Relaxed point defects in TiNbC2 (R-3m)

Each is one defect in a periodic cell, named by the atoms that it adds and removes. Nearby atoms may have rearranged, and its site needn't be the most stable one. Unless it was free, the lattice is the bulk crystal's, which may come from another functional.

Cr in place of one Ti atom (C30CrNb15Ti14, net moment 1.5 μB), relaxed in PBEsol:
60
Lattice="4.6452 -6.2577 -5.0421 3.0968 -7.1517 5.0421 -7.7419 -0.894 -5.0421" pbc="T T T"
Nb -1.557 -8.04 -7.576
Nb -3.097 -5.373 -7.577
C -1.55 -9.832 -6.273
C -3.098 -7.151 -6.276
C -0.002 -7.152 -6.272
C -4.643 -4.47 -6.272
Ti 1.541 -11.631 -5.041
Ti 0.001 -8.939 -5.045
Ti -4.64 -6.264 -5.041
Ti -1.553 -6.258 -5.046
Ti 1.555 -6.258 -5.042
Ti -6.195 -3.569 -5.041
Ti -3.096 -3.577 -5.044
C 1.534 -13.419 -3.832
C -0.008 -10.727 -3.813
C 3.096 -10.727 -3.817
C -1.551 -8.044 -3.81
C 1.551 -8.043 -3.818
C 4.648 -8.029 -3.834
C -3.096 -5.368 -3.81
C 0.001 -5.364 -3.813
C 3.111 -5.371 -3.834
C -4.64 -2.685 -3.806
C -1.544 -2.681 -3.81
Nb 3.096 -12.519 -2.522
Nb -1.549 -9.835 -2.521
Nb 1.551 -9.834 -2.527
Nb 4.647 -9.831 -2.522
Nb -3.104 -7.155 -2.505
Nb 0 -7.152 -2.521
Nb 3.104 -7.148 -2.538
Nb -4.647 -4.472 -2.52
Nb -1.551 -4.47 -2.515
Nb 1.549 -4.468 -2.521
Nb -3.096 -1.785 -2.52
C 1.544 -11.622 -1.232
C 4.64 -11.618 -1.236
C -3.111 -8.932 -1.208
C -0.001 -8.94 -1.229
C 3.096 -8.936 -1.232
C -4.648 -6.274 -1.209
C -1.551 -6.261 -1.224
C 1.551 -6.26 -1.232
C -3.096 -3.576 -1.225
C 0.008 -3.576 -1.229
C -1.534 -0.885 -1.21
Ti 3.096 -10.727 0.002
Ti 6.195 -10.734 -0.001
Ti -1.555 -8.046 0
Ti 1.553 -8.045 0.004
Ti 4.64 -8.04 -0.001
Ti -0.001 -5.365 0.003
Ti -1.541 -2.673 -0.001
Cr 0 0 0
C 4.643 -9.833 1.23
C 0.002 -7.152 1.23
C 3.098 -7.152 1.234
C 1.55 -4.472 1.231
Nb 3.097 -8.93 2.535
Nb 1.557 -6.263 2.534

Cr in place of one Nb atom (C30CrNb14Ti15, net moment 1.7 μB), relaxed in PBEsol:
60
Lattice="4.6452 -6.2577 -5.0421 3.0968 -7.1517 5.0421 -7.7419 -0.894 -5.0421" pbc="T T T"
Nb -1.548 -8.045 -7.564
Nb -3.098 -5.364 -7.562
C -1.545 -9.836 -6.273
C -3.097 -7.152 -6.263
C 0 -7.153 -6.27
C -4.646 -4.465 -6.272
Ti -1.547 -11.619 -5.038
Ti -3.097 -8.923 -5.026
Ti -0.001 -8.942 -5.047
Ti -4.63 -6.266 -5.025
Ti -1.562 -6.264 -5.026
Ti 1.548 -6.258 -5.042
Ti -6.189 -3.573 -5.04
Ti -3.101 -3.578 -5.045
C 1.548 -13.409 -3.821
C -0.003 -10.725 -3.812
C 3.096 -10.728 -3.812
C -1.584 -8.026 -3.786
C 1.543 -8.044 -3.81
C 4.645 -8.045 -3.814
C -3.097 -5.405 -3.788
C -0.005 -5.367 -3.813
C 3.096 -5.363 -3.814
C -4.644 -2.686 -3.812
C -1.544 -2.684 -3.809
Nb 3.099 -12.518 -2.526
Nb -1.566 -9.805 -2.52
Nb 1.541 -9.83 -2.523
Nb 4.653 -9.837 -2.519
Cr -3.097 -7.152 -2.521
Nb -0.035 -7.15 -2.521
Nb 3.095 -7.15 -2.516
Nb -4.628 -4.499 -2.522
Nb -1.567 -4.496 -2.519
Nb 1.538 -4.465 -2.515
Nb -3.087 -1.792 -2.527
C -3.096 -8.898 -1.254
C -4.61 -6.278 -1.256
C -1.585 -6.278 -1.253
C 1.548 -11.622 -1.228
C 4.651 -11.623 -1.232
C -0.002 -8.939 -1.22
C 3.098 -8.939 -1.23
C 1.543 -6.259 -1.23
C -3.102 -3.579 -1.224
C -0.004 -3.574 -1.233
C -1.543 -0.891 -1.229
Ti 3.092 -10.726 0.008
Ti -4.632 -8.039 -0.016
Ti -1.564 -8.037 -0.017
Ti 1.547 -8.04 -0.003
Ti -3.097 -5.38 -0.016
Ti 0.001 -5.369 0.003
Ti -1.544 -2.683 -0.008
C 4.651 -9.83 1.224
C 0.005 -7.151 1.23
C 1.55 -4.471 1.22
C 3.134 -7.132 1.253
Nb 3.115 -8.913 2.519
Nb 1.584 -6.26 2.521

Cr in place of one C atom (C29CrNb15Ti15), relaxed in PBEsol:
60
Lattice="4.6452 -6.2577 -5.0421 3.0968 -7.1517 5.0421 -7.7419 -0.894 -5.0421" pbc="T T T"
Ti -3.088 -7.151 -10.075
Nb -1.51 -8.058 -7.575
Nb -3.088 -5.329 -7.577
C -1.52 -9.877 -6.295
C 0.052 -7.155 -6.295
C -4.668 -4.423 -6.286
Cr -3.127 -7.142 -5.238
Ti 0.014 -8.948 -5.072
Ti 1.629 -6.259 -5.071
Ti -3.102 -3.57 -5.069
Ti -1.231 -6.105 -5.025
C -1.616 -8.008 -3.95
C -3.095 -5.446 -3.948
C 1.545 -13.414 -3.81
C 0.003 -10.758 -3.81
C 3.079 -10.721 -3.829
C 1.574 -8.034 -3.811
C 4.636 -8.029 -3.803
C 3.119 -5.375 -3.797
C 0.079 -5.33 -3.786
C -4.664 -2.666 -3.811
C -1.546 -2.682 -3.838
Nb -3.084 -1.789 -2.552
Nb 3.106 -12.521 -2.549
Nb -1.546 -9.83 -2.529
Nb 1.547 -9.836 -2.538
Nb 4.635 -9.84 -2.537
Nb -3.095 -7.151 -2.526
Nb -0.004 -7.154 -2.527
Nb 3.068 -7.175 -2.539
Nb -4.647 -4.469 -2.536
Nb -1.558 -4.462 -2.535
Nb 1.543 -4.465 -2.52
C -3.098 -3.58 -1.251
C -1.534 -0.892 -1.255
C 1.575 -11.598 -1.249
C 4.67 -11.636 -1.248
C 3.077 -8.967 -1.242
C -3.104 -8.927 -1.246
C -0.01 -8.935 -1.245
C -4.636 -6.268 -1.247
C -1.564 -6.259 -1.246
C 1.496 -6.259 -1.244
C -0.026 -3.56 -1.25
Ti 6.234 -10.793 -0.018
Ti 3.103 -10.731 -0.02
Ti 4.674 -8.399 0.015
Ti -1.556 -8.038 -0.011
Ti 1.541 -8.043 -0.03
Ti -3.099 -5.369 -0.013
Ti -0.077 -5.363 -0.014
Ti 2.774 -5.174 0.014
Ti -1.553 -2.678 -0.025
Ti 1.502 -2.618 -0.016
C 3.166 -7.112 1.098
C -0.002 -7.154 1.207
C 1.46 -4.42 1.247
C 4.657 -9.919 1.253
Nb 3.087 -8.931 2.503
Nb 1.546 -6.258 2.498
